Relaxed structures: Sr2Bi2S7

In Sr2Bi2S7, every Sr atom was replaced by Ca, Ba or Pb. Each began in the structure of Sr2Bi2S7, and the atoms and the lattice relaxed within its symmetry.

Sr2Bi2S7 (Imma), unstable to distortion according to a learned potential, relaxed in r2SCAN (VASP):
{"group": "Imma", "cell": {"a": 10.489, "b": 10.929, "c": 10.308}, "sites": [["Bi", "4a", 0, 0, 0], ["Bi", "4c", 0.25, 0.25, 0.25], ["S", "4e", 0, 0.25, 0.9349], ["S", "8i", 0.1091, 0.25, 0.493], ["S", "16j", 0.1295, 0.0184, 0.2364], ["Sr", "4b", 0, 0, 0.5], ["Sr", "4d", 0.25, 0.25, 0.75]]}

Sr2Bi2S7 (Imma), unstable to distortion according to a learned potential, relaxed in PBEsol (VASP):
{"group": "Imma", "cell": {"a": 10.331, "b": 10.814, "c": 10.239}, "sites": [["Bi", "4a", 0, 0, 0], ["Bi", "4c", 0.25, 0.25, 0.25], ["S", "4e", 0, 0.25, 0.9338], ["S", "8i", 0.1104, 0.25, 0.4927], ["S", "16j", 0.129, 0.0169, 0.2374], ["Sr", "4b", 0, 0, 0.5], ["Sr", "4d", 0.25, 0.25, 0.75]]}

Sr2Bi2S7 (Imma), unstable to distortion according to a learned potential, relaxed in GAM (VASP):
{"group": "Imma", "cell": {"a": 10.75, "b": 11.107, "c": 10.38}, "sites": [["Bi", "4a", 0, 0, 0], ["Bi", "4c", 0.25, 0.25, 0.25], ["S", "4e", 0, 0.25, 0.9308], ["S", "8i", 0.0976, 0.25, 0.5012], ["S", "16j", 0.1324, 0.0202, 0.2362], ["Sr", "4b", 0, 0, 0.5], ["Sr", "4d", 0.25, 0.25, 0.75]]}

Ca2Bi2S7 (Imma), unstable to distortion according to a learned potential, relaxed in PBEsol (VASP):
{"group": "Imma", "cell": {"a": 10.238, "b": 10.556, "c": 9.96}, "sites": [["Bi", "4a", 0, 0, 0], ["Bi", "4c", 0.25, 0.25, 0.25], ["Ca", "4b", 0, 0, 0.5], ["Ca", "4d", 0.25, 0.25, 0.75], ["S", "4e", 0, 0.25, 0.9257], ["S", "8i", 0.1108, 0.25, 0.5009], ["S", "16j", 0.1284, 0.0112, 0.2442]]}

Ca2Bi2S7 (Imma), unstable to distortion according to a learned potential, relaxed in GAM (VASP):
{"group": "Imma", "cell": {"a": 10.587, "b": 10.838, "c": 10.112}, "sites": [["Bi", "4a", 0, 0, 0], ["Bi", "4c", 0.25, 0.25, 0.25], ["Ca", "4b", 0, 0, 0.5], ["Ca", "4d", 0.25, 0.25, 0.75], ["S", "4e", 0, 0.25, 0.9286], ["S", "8i", 0.0991, 0.25, 0.5084], ["S", "16j", 0.1311, 0.0144, 0.2438]]}

Ba2Bi2S7 (Imma), unstable to distortion according to a learned potential, relaxed in PBEsol (VASP):
{"group": "Imma", "cell": {"a": 10.379, "b": 11.135, "c": 10.515}, "sites": [["Ba", "4b", 0, 0, 0.5], ["Ba", "4d", 0.25, 0.25, 0.75], ["Bi", "4a", 0, 0, 0], ["Bi", "4c", 0.25, 0.25, 0.25], ["S", "4e", 0, 0.25, 0.9414], ["S", "8i", 0.1095, 0.25, 0.4839], ["S", "16j", 0.1298, 0.0225, 0.2312]]}

Ba2Bi2S7 (Imma), unstable to distortion according to a learned potential, relaxed in GAM (VASP):
{"group": "Imma", "cell": {"a": 11.041, "b": 11.451, "c": 10.606}, "sites": [["Ba", "4b", 0, 0, 0.5], ["Ba", "4d", 0.25, 0.25, 0.75], ["Bi", "4a", 0, 0, 0], ["Bi", "4c", 0.25, 0.25, 0.25], ["S", "4e", 0, 0.25, 0.9296], ["S", "8i", 0.0938, 0.25, 0.4939], ["S", "16j", 0.1353, 0.0284, 0.2256]]}

Pb2Bi2S7 (Imma), unstable to distortion according to a learned potential, relaxed in PBEsol (VASP) (doubtful: two programs disagree under PBEsol):
{"group": "Imma", "cell": {"a": 10.248, "b": 10.799, "c": 10.248}, "sites": [["Bi", "4a", 0, 0, 0], ["Bi", "4c", 0.25, 0.25, 0.25], ["Pb", "4b", 0, 0, 0.5], ["Pb", "4d", 0.25, 0.25, 0.75], ["S", "4e", 0, 0.25, 0.9289], ["S", "8i", 0.1095, 0.25, 0.4974], ["S", "16j", 0.1279, 0.0182, 0.2376]]}

Pb2Bi2S7 (Imma), unstable to distortion according to a learned potential, relaxed in GAM (VASP):
{"group": "Imma", "cell": {"a": 10.693, "b": 11.173, "c": 10.516}, "sites": [["Bi", "4a", 0, 0, 0], ["Bi", "4c", 0.25, 0.25, 0.25], ["Pb", "4b", 0, 0, 0.5], ["Pb", "4d", 0.25, 0.25, 0.75], ["S", "4e", 0, 0.25, 0.9263], ["S", "8i", 0.0971, 0.25, 0.5045], ["S", "16j", 0.1301, 0.0253, 0.2343]]}

Ca2Bi2S7 (Imma), held on the lattice of Sr2Bi2S7, relaxed in r2SCAN (VASP):
{"group": "Imma", "cell": {"a": 10.488, "b": 10.93, "c": 10.309}, "sites": [["Bi", "4a", 0, 0, 0], ["Bi", "4c", 0.25, 0.25, 0.25], ["Ca", "4b", 0, 0, 0.5], ["Ca", "4d", 0.25, 0.25, 0.75], ["S", "4e", 0, 0.25, 0.9266], ["S", "8i", 0.1075, 0.25, 0.5016], ["S", "16j", 0.1281, 0.0165, 0.2415]]}

Ca2Bi2S7 (Imma), held on the lattice of Sr2Bi2S7, relaxed in PBEsol (VASP):
{"group": "Imma", "cell": {"a": 10.318, "b": 10.811, "c": 10.247}, "sites": [["Bi", "4a", 0, 0, 0], ["Bi", "4c", 0.25, 0.25, 0.25], ["Ca", "4b", 0, 0, 0.5], ["Ca", "4d", 0.25, 0.25, 0.75], ["S", "4e", 0, 0.25, 0.9239], ["S", "8i", 0.1095, 0.25, 0.5005], ["S", "16j", 0.1277, 0.0148, 0.2422]]}

Ca2Bi2S7 (Imma), held on the lattice of Sr2Bi2S7, relaxed in GAM (VASP):
{"group": "Imma", "cell": {"a": 10.747, "b": 11.111, "c": 10.38}, "sites": [["Bi", "4a", 0, 0, 0], ["Bi", "4c", 0.25, 0.25, 0.25], ["Ca", "4b", 0, 0, 0.5], ["Ca", "4d", 0.25, 0.25, 0.75], ["S", "4e", 0, 0.25, 0.9247], ["S", "8i", 0.0968, 0.25, 0.5146], ["S", "16j", 0.1298, 0.0199, 0.2424]]}
